Relaxed crystal structures

RbKBi2O4 (C2), relaxed in r2SCAN:
{"group": "C2", "cell": {"a": 7.988, "b": 8.25, "c": 5.976, "beta": 124.39}, "sites": [["K", "2a", 0, 0.665, 0], ["Rb", "2b", 0, 0.4011, 0.5], ["Bi", "2a", 0, 0.1351, 0], ["Bi", "2b", 0, 0.9334, 0.5], ["O", "4c", 0.1843, 0.973, 0.9662], ["O", "4c", 0.8134, 0.0962, 0.5288]]}

CsRbBi2O4 (C2), relaxed in r2SCAN:
{"group": "C2", "cell": {"a": 8.221, "b": 8.992, "c": 5.979, "beta": 123.26}, "sites": [["Rb", "2a", 0, 0.667, 0], ["Cs", "2b", 0, 0.3915, 0.5], ["Bi", "2a", 0, 0.1224, 0], ["Bi", "2b", 0, 0.9396, 0.5], ["O", "4c", 0.1772, 0.9758, 0.9588], ["O", "4c", 0.8209, 0.0868, 0.5366]]}

Bi2O2(NO2)Cl (Cmm2), relaxed in r2SCAN:
{"group": "Cmm2", "cell": {"a": 5.633, "b": 5.539, "c": 8.194}, "sites": [["Bi", "2a", 0, 0, 0.154], ["Bi", "2b", 0, 0.5, 0.8528], ["O", "4c", 0.25, 0.25, -0.0056], ["Cl", "2b", 0, 0.5, 0.2978], ["O", "4d", 0.1876, 0, 0.6233], ["N", "2a", 0, 0, 0.5428]]}

KAgBi2O4 (C2), relaxed in r2SCAN:
{"group": "C2", "cell": {"a": 7.726, "b": 7.879, "c": 5.854, "beta": 127.47}, "sites": [["K", "2a", 0, 0.715, 0], ["Ag", "2b", 0, 0.4741, 0.5], ["Bi", "2a", 0, 0.1877, 0], ["Bi", "2b", 0, 0.9616, 0.5], ["O", "4c", 0.2075, 1.0118, 1.0028], ["O", "4c", 0.8035, 0.1303, 0.5213]]}
